Relaxed structures from a DFT study of the gas-phase abstraction Cu(iPr-amd) + OH → Cu(CH3CH(CH3)NC(CH2)NCH(CH3)CH3) + H2O; iPr-amd: N,N'-diisopropylacetamidinate

They can include metastable forms and fragments. Learned potentials proposed many of the starting structures.

The reactants' complex (8 C, 1 Cu, 18 H, 2 N and 1 O atoms, doublet), relaxed in ωB97X-D3(BJ):
30
pbc="F F F"
Cu 0.811 0.133 1.581
C -0.876 -0.16 -1.906
H -1.936 -0.373 -1.696
H -0.818 0.769 -2.486
H -0.483 -0.986 -2.515
C -0.113 -0.049 -0.613
N 0.18 -1.072 0.174
C -0.147 -2.464 -0.079
H -1.048 -2.522 -0.719
C -0.469 -3.141 1.251
H -0.722 -4.203 1.106
H -1.317 -2.644 1.748
H 0.401 -3.083 1.926
C 1.006 -3.169 -0.801
H 1.917 -3.128 -0.182
H 1.23 -2.679 -1.762
H 0.766 -4.226 -0.999
N 0.345 1.081 -0.085
C -0.056 2.426 -0.455
H -0.066 2.509 -1.558
C -1.456 2.754 0.073
H -2.208 2.062 -0.337
H -1.472 2.662 1.172
H -1.753 3.782 -0.192
C 0.987 3.402 0.085
H 1.039 3.325 1.183
H 1.983 3.167 -0.321
H 0.734 4.44 -0.181
O 1.299 0.626 3.224
H 2.241 0.762 3.366
